Relaxed surfaces of Ba2Cu2CoO2S2 (I4/mmm)

Miller indices refer to the conventional cell with roughly a = 4.0 Å, c = 19.8 Å. A slab's termination, or an adsorbate's site, needn't be the most stable one. Unless it was free, the lattice is the bulk crystal's, which may come from another functional.

A (103) slab (16 Ba, 8 Co, 16 Cu, 16 O and 16 S atoms), relaxed in r2SCAN with the first 28 atoms held:
72
Lattice="8.0118 0 0 1.8926 11.3952 0 0 0 28.6957" pbc="T T F"
S 2.113 2.078 12.139
S 6.119 2.078 12.139
O 2.076 6.116 12.287
O 6.082 6.116 12.287
S 2.04 10.154 12.436
S 6.046 10.154 12.436
Cu 4.043 11.286 13.138
Cu 8.049 11.286 13.138
Ba 4.079 7.702 13.271
Ba 8.085 7.702 13.271
Co 2.113 5.06 13.989
O 4.116 5.06 13.989
Co 6.119 5.06 13.989
O 8.122 5.06 13.989
Ba 4.153 2.418 14.707
Ba 8.159 2.418 14.707
Cu 2.076 10.23 14.84
Cu 6.082 10.23 14.84
S 4.079 11.362 15.542
S 8.085 11.362 15.542
O 2.15 4.004 15.691
O 6.156 4.004 15.691
S 2.113 8.042 15.839
S 6.119 8.042 15.839
Cu 4.116 9.174 16.542
Cu 8.122 9.174 16.542
Ba 4.153 5.59 16.675
Ba 8.159 5.59 16.675
Ba 3.986 6.599 8.054
Ba 7.992 6.599 8.054
Cu 4.038 3.02 8.537
Cu 8.044 3.02 8.537
S 2.034 4.165 8.59
S 6.04 4.165 8.59
O 2 8.073 8.852
O 6.006 8.073 8.852
S 4.073 0.79 9.025
S 8.078 0.79 9.025
Cu 2.057 1.868 9.744
Cu 6.063 1.868 9.744
Ba 3.972 9.841 9.789
Ba 7.978 9.841 9.789
O 4.041 7.14 10.567
O 8.047 7.14 10.567
Co 2.041 7.152 10.587
Co 6.047 7.152 10.587
Ba 4.083 4.506 11.345
Ba 8.089 4.506 11.345
Cu 4.101 0.911 11.392
Cu 8.107 0.911 11.392
Co 2.195 2.966 17.382
O 4.191 2.972 17.445
Co 6.201 2.966 17.382
O 8.197 2.972 17.445
Ba 0.241 0.219 18.178
Ba 4.247 0.219 18.178
Cu 2.159 8.226 18.253
Cu 6.165 8.226 18.253
S 4.15 9.309 18.936
S 8.156 9.309 18.936
O 2.216 1.978 19.117
O 6.222 1.978 19.117
S 2.183 5.941 19.382
S 6.189 5.941 19.382
Cu 4.183 7.09 19.458
Cu 8.189 7.09 19.458
Ba 4.228 3.524 20.044
Ba 8.234 3.524 20.044
Co 2.36 0.978 20.75
Co 6.365 0.978 20.75
O 0.247 0.996 20.907
O 4.253 0.996 20.907

A (103) slab (16 Ba, 8 Co, 16 Cu, 16 O and 16 S atoms), relaxed in r2SCAN with the first 26 atoms held:
72
Lattice="8.0118 0 0 1.8926 11.3952 0 0 0 29.4134" pbc="T T F"
Ba 4.006 9.814 12.287
Ba 8.012 9.814 12.287
Co 2.04 7.172 13.005
O 4.043 7.172 13.005
Co 6.046 7.172 13.005
O 8.049 7.172 13.005
Ba 4.079 4.53 13.723
Ba 8.085 4.53 13.723
Cu 4.116 0.946 13.856
Cu 8.122 0.946 13.856
S 2.113 2.078 14.558
S 6.119 2.078 14.558
O 2.076 6.116 14.707
O 6.082 6.116 14.707
S 2.04 10.154 14.855
S 6.046 10.154 14.855
Cu 4.043 11.286 15.558
Cu 8.049 11.286 15.558
Ba 4.079 7.702 15.691
Ba 8.085 7.702 15.691
Co 2.113 5.06 16.408
O 4.116 5.06 16.408
Co 6.119 5.06 16.408
O 8.122 5.06 16.408
Ba 4.153 2.418 17.126
Ba 8.159 2.418 17.126
S 4.157 3.188 8.189
S 8.167 3.211 8.213
O 2.018 10.579 8.295
Ba 2.111 0.505 8.727
Ba 6.181 0.564 8.717
Cu 2.187 3.716 9.1
Cu 6.174 3.728 9.086
Co 1.881 9.321 9.538
O 4.336 9.42 9.546
O 7.83 9.404 9.585
Co 6.067 9.166 9.698
Ba 8.015 6.598 10.249
Ba 4.017 6.681 10.222
Cu 4.193 2.908 10.491
Cu 8.198 2.892 10.493
O 2.019 8.231 11.077
S 2.03 4.401 11.302
S 6.024 4.378 11.299
O 6.035 8.087 11.318
S 4.105 0.867 11.482
S 8.112 0.867 11.495
Cu 2.146 2.091 12.066
Cu 6.137 2.082 12.07
Cu 6.013 10.141 17.347
Cu 2.022 10.15 17.343
S 4.054 11.365 17.931
S 8.059 11.365 17.919
O 2.124 4.145 18.095
S 6.129 7.831 18.111
S 2.135 7.854 18.114
O 6.14 4.001 18.336
Cu 3.965 9.324 18.922
Cu 7.973 9.34 18.92
Ba 4.142 5.551 19.192
Ba 8.156 5.634 19.164
Co 2.092 3.066 19.715
O 8.34 2.828 19.829
O 3.823 2.812 19.867
Co 6.278 2.911 19.875
Cu 1.985 8.504 20.328
Cu 5.972 8.516 20.313
Ba 0.086 0.273 20.697
Ba 4.155 0.332 20.687
O 6.141 1.653 21.118
S 4.002 9.044 21.224
S 8.004 9.021 21.201
